Relaxed surfaces of SiS (Pnma)

Miller indices refer to the conventional cell with roughly a = 4.0 Å, b = 3.3 Å, c = 13.7 Å. A slab's termination, or an adsorbate's site, needn't be the most stable one. Unless it was free, the lattice is the bulk crystal's, which may come from another functional.

A (001) slab (4 S and 4 Si atoms), relaxed in r2SCAN+D4:
8
Lattice="3.3132 0 0 0 3.936 0 0 0 24.6154" pbc="T T F"
S 0.828 2.941 6.857
Si 2.485 2.984 8.229
Si 2.485 1.016 9.542
S 0.828 0.974 10.914
S 2.485 2.962 13.701
Si 0.828 2.92 15.073
Si 0.828 0.952 16.386
S 2.485 0.995 17.758
